Relaxed surfaces of Y2Si3O3N4 (P21)

Miller indices refer to the conventional cell with roughly a = 7.6 Å, b = 7.6 Å, c = 4.9 Å, beta = 90.1°. A slab's termination, or an adsorbate's site, needn't be the most stable one. Unless it was free, the lattice is the bulk crystal's, which may come from another functional.

A (001) slab (24 N, 18 O, 18 Si and 12 Y atoms), relaxed in r2SCAN:
72
Lattice="7.4915 0 0 0 7.7076 0 0 0 29.8803" pbc="T T F"
Y 4.886 0.557 8.05
Y 6.618 4.547 8.285
O 1.155 4.321 8.664
O 6.288 6.753 8.707
N 6.229 2.304 9.032
N 3.321 6.987 8.991
N 3.566 1.887 9.109
O 1.074 0.895 9.186
N 4.633 4.477 9.206
Si 2.596 0.652 9.717
Si 4.731 2.891 9.762
Si 3.74 5.674 9.998
Si 7.465 1.691 10.129
Si 1.161 4.396 10.28
Si 6.422 6.715 10.366
N 7.351 5.401 10.787
N 2.541 5.048 11.046
O 4.918 6.37 11.048
N 6.839 0.44 11.132
N 0.712 2.921 11.056
O 2.647 0.604 11.383
O 4.769 2.753 11.421
Y 2.619 3.036 12.401
Y 1.258 6.731 12.402
Y 4.952 0.451 12.575
Y 6.371 4.102 12.556
O 1.043 4.381 13.55
O 6.452 6.533 13.552
N 3.118 6.768 13.883
N 3.591 1.728 14.039
N 6.255 2.152 13.956
N 4.476 4.253 13.967
O 1.14 0.782 14.063
Si 2.679 0.493 14.69
Si 4.798 2.726 14.674
Si 3.693 5.477 14.851
Si 7.438 1.536 15.029
Si 1.052 4.287 15.207
Si 6.424 6.52 15.19
N 7.337 5.286 15.842
O 4.886 6.232 15.818
N 0.731 2.761 15.914
N 2.509 4.861 15.925
N 6.864 0.245 15.998
O 2.706 0.481 16.329
O 4.788 2.633 16.33
Y 2.625 2.912 17.324
Y 1.206 6.562 17.305
Y 5.004 0.282 17.478
Y 6.364 3.978 17.479
O 1.023 4.26 18.459
O 6.393 6.409 18.498
N 3.093 6.574 18.749
O 1.172 0.643 18.832
N 6.286 1.965 18.835
N 4.457 4.092 18.824
N 3.605 1.613 19.093
Si 2.676 0.299 19.514
Si 4.907 2.617 19.601
Si 3.719 5.322 19.752
Si 7.485 1.34 19.882
Si 0.985 4.122 20.119
Si 6.342 6.362 20.163
N 0.888 2.537 20.674
O 4.82 6.118 20.694
N 2.483 4.709 20.849
N 7.312 5.127 20.771
N 7.067 0.026 20.889
O 2.542 0.261 21.174
O 4.901 2.693 21.216
Y 2.872 2.467 21.595
Y 1.14 6.456 21.831

A (21-1) slab (32 N, 24 O, 24 Si and 16 Y atoms), relaxed in r2SCAN with the first 39 atoms held:
96
Lattice="8.9621 0 0 -3.4132 11.4347 0 0 0 26.2862" pbc="T T F"
N 1.767 8.412 11.057
O 0.005 6.026 11.211
Y -0.631 8.328 11.229
Si 4.226 0.346 11.275
Si 0.826 2.632 11.338
Y 2.565 5.941 11.515
Y 6.709 1.901 11.641
Si 2.799 9.662 11.609
O 6.429 5.104 11.742
Si 5.262 8.051 11.658
N 4.372 1.956 11.846
N -0.518 3.426 11.985
Y -2.428 11.229 12.141
Si -0.901 5.04 12.159
O -0.099 10.744 12.191
N -2.56 8.927 12.506
O 4.368 7.059 12.612
N 1.664 2.026 12.717
Si 3.259 2.606 12.958
N 3.355 4.31 13.096
O 7.995 0.632 13.19
N 2.994 9.677 13.3
O 1.613 6.201 13.703
N -0.291 8.166 13.742
N -0.933 5.373 13.827
O 6.268 2.987 13.981
Y 5.632 5.289 13.999
Si -1.887 8.742 14.044
Si 3.675 11.028 14.108
Y -0.134 2.902 14.285
Si 2.562 5.012 14.428
Si 0.099 6.623 14.379
Y 0.596 10.297 14.411
O 3.729 2.065 14.512
N -1.741 10.352 14.616
N 5.744 0.387 14.755
Si 5.361 2.002 14.929
Y 3.834 8.19 14.91
O 6.163 7.705 14.961
N 2.85 4.358 7.894
O 4.452 6.977 7.863
O 1.409 0.673 7.999
N -0.479 2.747 8.147
N 4.405 11.274 8.361
Si -0.122 1.13 8.547
Si 3.539 5.806 8.523
O 2.616 9.158 8.568
Si 7.095 3.388 8.737
Y 0.786 4.844 8.663
Y 4.915 8.917 8.731
Y 2.313 11.276 8.658
N 7.097 4.974 9.082
O 0.047 8.327 9.084
N 2.133 6.52 9.228
O 5.98 2.35 9.32
Si 1.949 0.166 9.442
Y 3.674 3.07 9.435
Si 1.609 8.114 9.374
N 3.547 0.569 9.686
N 4.356 5.179 10.002
O -1.957 10.202 10.071
Si 5.959 5.706 10.153
N 0.558 1.244 10.314
N 6.074 7.395 10.333
O 1.718 3.748 10.498
O 4.313 9.265 10.962
N 2.431 11.245 11.016
N 3.746 5.866 15.314
O 1.644 4.029 15.353
N 4.531 10.393 15.469
Si -2.876 11.047 15.719
N 0.644 1.308 15.873
O 1.777 8.896 15.918
N 0.091 6.622 16.11
N 5.355 2.426 16.579
O -0.916 3.395 16.586
N 6.021 5.196 16.699
Y 2.875 2.318 16.767
Si 6.455 3.624 16.751
Si 4.325 5.65 16.92
O 3.585 0.034 17.036
Y -2.137 7.378 17.033
Si 0.931 7.89 16.952
Y 2.941 11.155 17.239
Si -0.011 1.995 17.341
O -2.393 10.441 17.259
Si -0.807 10.272 17.384
Y 1.211 4.946 17.496
O 3.404 4.489 17.577
N 4.605 7.206 17.605
N -0.388 8.744 17.669
O 7.743 1.184 17.972
N 1.211 2.808 18.114
N 1.909 7.062 18.065
Si 3.275 8.041 18.283
N 3.232 9.61 18.615

A (100) slab (16 N, 12 O, 12 Si and 8 Y atoms), relaxed in r2SCAN:
48
Lattice="4.919 0 0 0 7.4915 0 0 0 29.4496" pbc="T T F"
N 4.05 4.911 7.764
O 0.698 2.634 7.861
Y 2.507 6.217 7.983
O 3.416 0.813 8.24
Si 4.835 1.451 8.661
Si 0.054 3.947 8.711
N 0.901 0.194 9.165
N 1.124 4.946 9.647
N 4.359 2.647 9.979
Si 0.345 6.414 10.148
O 3.624 6.395 10.323
Y 2.616 0.972 10.495
Y 2.407 4.902 11.54
Si 4.884 2.611 11.636
N 1.136 6.794 11.654
O 1.619 2.624 11.8
N 4.158 1.246 12.401
N 4.248 3.916 12.502
Si 0.297 0.017 12.934
O 4.235 6.303 13.639
O 1.596 4.761 13.842
Si 4.872 4.755 13.814
Y 2.807 2.459 13.996
N 1.348 0.478 14.21
N 4.115 4.224 15.239
Y 2.656 6.205 15.453
Si 0.591 1.009 15.636
O 3.867 1.015 15.607
O 1.228 2.558 15.811
Si 0.247 3.763 16.516
N 1.215 0.171 16.947
N 1.305 4.992 17.049
O 3.843 6.37 17.649
N 4.326 3.048 17.796
Si 0.579 6.357 17.813
Y 3.056 1.156 17.909
Y 2.847 4.717 18.954
O 1.839 2.649 19.127
Si 0.199 2.668 19.302
N 1.103 6.393 19.471
N 4.339 1.2 19.802
N 4.562 3.939 20.285
Si 0.49 0.201 20.738
Si 0.628 5.196 20.789
O 2.047 4.559 21.209
Y 2.956 2.471 21.467
O 4.765 6.38 21.588
N 1.413 1.165 21.685

A (221) slab (40 N, 30 O, 30 Si and 20 Y atoms), relaxed in r2SCAN with the first 39 atoms held:
120
Lattice="10.7485 0 0 5.2781 11.0898 0 0 0 26.9437" pbc="T T F"
N 11.117 3.97 11.444
N 11.275 9.556 11.393
O 6.453 9.62 11.457
N 10.322 0.676 11.584
Y 5.273 7.562 11.822
Si 14.257 10.744 11.807
Si 3.51 5.02 12.15
Y 12.499 7.666 12.054
N 8.847 9.083 12.413
Y 3.738 1.579 12.591
Si 6.208 4.204 12.924
Si 7.323 9.559 12.898
Si 10.398 9.576 12.867
N 4.946 5.357 13.043
Si 11.509 4.336 13.072
N 12.936 5.252 13.217
O 8.875 2.507 13.421
Y 8.882 6.916 13.42
N 14.004 10.616 13.451
O 7.573 4.919 13.667
O 14.189 7.882 13.714
N 6.615 8.235 13.7
O 7.313 11.004 13.675
O 10.339 11.018 13.68
N 5.872 2.768 13.774
O 11.799 2.833 13.838
N 10.993 8.272 13.826
N 10.197 4.978 13.965
Y 10.619 0.774 14.203
Si 8.855 3.957 14.189
Y 7.096 0.878 14.435
Si 14.134 9.322 14.531
N 3.445 2.295 14.794
Y 3.613 5.881 14.973
Si 4.996 2.788 15.248
Si 1.921 2.771 15.28
Si 6.083 8.507 15.305
N 4.821 9.659 15.424
Si 11.385 8.638 15.453
N 9.084 0.416 7.454
Y 9.125 5.887 7.807
N 10.557 7.593 7.976
Si 7.606 0.803 8.145
O 7.076 2.276 8.271
Si 10.38 0.91 8.372
N 7.898 7.496 8.369
Si 11.819 6.732 8.46
N 3.526 2.079 8.595
O 13.349 7.272 8.552
O 3.793 4.832 8.819
Y 14.445 9.398 8.805
O 10.598 2.376 8.921
O 6.605 5.196 8.947
N 11.552 5.225 9.045
N 12.34 10.598 9.011
Si 6.576 6.904 9.085
O 8.903 10.37 9.066
N 5.574 10.706 9.139
N 5.025 7.454 9.226
Y 5.266 3.123 9.352
Si 3.763 6.305 9.398
Si 3.611 0.771 9.64
Y 1.996 3.234 9.609
Y 9.396 8.558 9.802
N 9.02 4.829 9.918
Si 7.446 5.033 10.409
Si 10.577 5.239 10.473
Si 11.61 11.006 10.542
N 5.07 1.051 10.629
Si 0.913 0.041 10.701
N 2.289 1.003 10.799
O 7.098 6.627 10.858
N 3.373 6.337 11.041
Y 9.151 2.639 11.121
O 14.285 9.276 11.055
O 10.534 6.71 11.221
O 7.719 0.642 11.278
N 6.822 3.824 11.342
O 3.568 3.563 11.4
Y 3.482 0.15 15.6
N 12.788 9.59 15.563
N 8.607 3.872 15.811
O 8.758 6.91 15.785
O 12.675 4.208 16.046
O 8.762 1.144 16.078
N 1.387 1.383 16.127
O 4.898 4.204 16.085
N 5.632 7.064 16.117
N 5.523 1.429 16.18
O 11.707 7.161 16.165
O 7.399 9.193 16.292
N 10.06 9.338 16.33
Y 10.534 4.931 16.508
Si 8.777 8.26 16.662
Si 8.743 2.607 16.951
Y 6.97 5.108 17.012
N 3.171 6.486 17.317
Y 14.159 10.288 17.438
N 10.296 2.909 17.579
Si 11.342 1.616 17.676
Si 4.791 7.014 17.654
Si 12.455 7.196 17.693
Si 6.146 1.735 17.789
N 7.336 2.876 17.851
Y 3.807 4.406 18.138
N 0.091 0.144 18.312
O 6.687 0.268 18.345
O 8.792 5.356 18.28
O 4.762 8.512 18.333
O 12.588 8.708 18.29
N 8.807 8.094 18.403
N 5.416 5.711 18.537
Y 6.589 9.572 18.549
Y 10.688 9.708 18.505
O 8.595 10.931 18.529
N 11.227 6.396 18.578
Si 9.609 6.631 18.647
Si 3.342 1.426 18.7
O 1.959 2.21 18.698
N 4.709 2.274 18.694

A (20-1) slab (32 N, 24 O, 24 Si and 16 Y atoms), relaxed in r2SCAN with the first 40 atoms held:
96
Lattice="7.4915 0 0 0 12.71 0 0 0 27.64" pbc="T T F"
Si 1.06 2.729 11.619
Y 1.237 6.465 11.738
Y 2.64 0.245 11.853
N 3.599 10.826 11.864
N 6.889 8.339 11.977
N 6.262 11.132 12.136
Si 3.703 3.767 12.31
O 6.441 5.424 12.321
O 2.695 8.258 12.338
Si 7.448 9.915 12.349
N 2.516 2.549 12.523
N 3.143 5.342 12.682
Y 6.386 0.727 12.806
N 7.345 2.856 12.795
Y 4.982 7.217 12.921
Si 4.805 10.953 13.04
Si 6.434 4.141 13.344
O 4.89 3.486 13.51
O 1.056 0.146 13.612
N 4.486 12.466 13.783
N 0.74 10.013 13.857
O 4.802 9.623 14.028
O 1.144 6.283 14.13
Si 2.688 5.628 14.296
Si 1.06 11.526 14.6
Y 1.237 2.552 14.719
N 3.599 6.913 14.845
Y 2.64 9.042 14.834
N 6.889 4.427 14.958
N 6.262 7.22 15.117
O 6.441 1.511 15.302
O 2.695 4.345 15.319
Si 7.448 6.002 15.33
Si 3.703 12.564 15.291
N 2.516 11.347 15.504
N 3.143 1.43 15.663
Y 6.386 9.524 15.787
N 7.345 11.653 15.776
Y 4.982 3.305 15.902
Si 4.805 7.041 16.021
O 0.962 8.242 7.85
O 1.001 1.256 8.038
N 0.63 5.14 7.996
Si 0.957 6.742 8.48
Y 0.812 10.292 8.828
N 3.411 2.08 8.914
Y 2.396 4.186 8.864
N 6.84 12.095 9.046
Si 2.215 0.978 9.077
Si 7.247 1.008 9.157
N 6.247 2.354 9.276
N 2.578 6.453 9.299
O 2.657 12.156 9.428
O 6.307 9.411 9.485
Y 6.577 4.62 9.667
Si 3.522 7.713 9.657
N 3.111 9.298 9.692
N 7.439 6.83 9.882
Y 5.027 11.273 9.922
Si 4.721 2.228 9.998
O 4.907 7.343 10.437
Si 6.458 8.067 10.366
N 0.996 1.305 10.576
O 1.052 4.126 10.709
N 4.437 3.75 10.76
O 4.752 0.884 11.058
O 1.124 10.192 11.146
Si 2.672 9.586 11.323
Si 6.418 0.183 16.317
O 4.869 12.287 16.494
O 1.006 8.885 16.582
O 4.798 5.643 16.931
N 0.691 6.019 16.88
N 4.742 8.464 17.064
O 1.161 2.426 17.203
Si 2.713 1.702 17.274
Si 0.975 7.542 17.642
Y 1.281 11.206 17.718
N 3.694 2.939 17.758
N 6.857 0.471 17.948
Si 7.267 2.056 17.983
Y 2.831 5.149 17.972
O 2.562 0.358 18.155
O 6.403 10.323 18.212
N 6.324 3.316 18.341
N 2.501 7.415 18.364
Si 3.501 8.761 18.483
Si 5.961 8.791 18.563
N 3.094 10.384 18.594
N 7.157 7.689 18.726
Y 6.142 5.583 18.776
Y 4.558 12.187 18.812
Si 4.703 3.027 19.16
N 4.376 4.629 19.644
O 4.747 8.513 19.602
O 4.708 1.527 19.79
